Relaxed crystal structures

Ag4BrCl3 (Pm-3m), relaxed in r2SCAN+rVV10:
{"group": "Pm-3m", "cell": {"a": 5.563}, "sites": [["Br", "1a", 0, 0, 0], ["Cl", "3c", 0, 0.5, 0.5], ["Ag", "1b", 0.5, 0.5, 0.5], ["Ag", "3d", 0.5, 0, 0]]}

Ag2ZnCl4 (Fd-3m), relaxed in r2SCAN+rVV10:
{"group": "Fd-3m", "origin": 2, "cell": {"a": 10.796}, "sites": [["Zn", "8a", 0.125, 0.125, 0.125], ["Ag", "16d", 0.5, 0.5, 0.5], ["Cl", "32e", 0.2468, 0.2468, 0.2468]]}

Ag2BeCl4 (Fd-3m), relaxed in r2SCAN+rVV10:
{"group": "Fd-3m", "origin": 2, "cell": {"a": 10.448}, "sites": [["Be", "8a", 0.125, 0.125, 0.125], ["Ag", "16d", 0.5, 0.5, 0.5], ["Cl", "32e", 0.238, 0.238, 0.238]]}

Ag2CdCl4 (Imma), relaxed in r2SCAN+rVV10:
{"group": "Imma", "cell": {"a": 7.585, "b": 7.895, "c": 11.38}, "sites": [["Cd", "4a", 0, 0, 0], ["Ag", "4d", 0.25, 0.25, 0.75], ["Ag", "4e", 0, 0.25, 0.357], ["Cl", "8h", 0, -0.0109, 0.2269], ["Cl", "8i", 0.2374, 0.25, -0.0031]]}

Ag2CdCl4 (Fd-3m), relaxed in r2SCAN+rVV10:
{"group": "Fd-3m", "origin": 2, "cell": {"a": 11.105}, "sites": [["Cd", "8a", 0.125, 0.125, 0.125], ["Ag", "16d", 0.5, 0.5, 0.5], ["Cl", "32e", 0.2541, 0.2541, 0.2541]]}

Ag2ZrCl6 (P-31m), relaxed in PBEsol:
{"group": "P-31m", "cell": {"a": 6.437, "c": 5.864}, "sites": [["Zr", "1a", 0, 0, 0], ["Ag", "2d", "1/3", "2/3", 0.5], ["Cl", "6k", 0.3157, 0, 0.2389]]}

Ag2ZrCl6 (P-31m), relaxed in r2SCAN+rVV10:
{"group": "P-31m", "cell": {"a": 6.463, "c": 5.94}, "sites": [["Zr", "1a", 0, 0, 0], ["Ag", "2d", "1/3", "2/3", 0.5], ["Cl", "6k", 0.3159, 0, 0.2362]]}

Ag2SnCl6 (P-31m), relaxed in PBEsol:
{"group": "P-31m", "cell": {"a": 6.414, "c": 5.897}, "sites": [["Sn", "1a", 0, 0, 0], ["Ag", "2d", "1/3", "2/3", 0.5], ["Cl", "6k", 0.3198, 0, 0.2378]]}

Ag2HfCl6 (P-31m), relaxed in PBEsol:
{"group": "P-31m", "cell": {"a": 6.427, "c": 5.853}, "sites": [["Hf", "1a", 0, 0, 0], ["Ag", "2d", "1/3", "2/3", 0.5], ["Cl", "6k", 0.3139, 0, 0.2373]]}

Ag2HfCl6 (P-31m), relaxed in r2SCAN+rVV10:
{"group": "P-31m", "cell": {"a": 6.443, "c": 5.932}, "sites": [["Hf", "1a", 0, 0, 0], ["Ag", "2d", "1/3", "2/3", 0.5], ["Cl", "6k", 0.3139, 0, 0.2344]]}
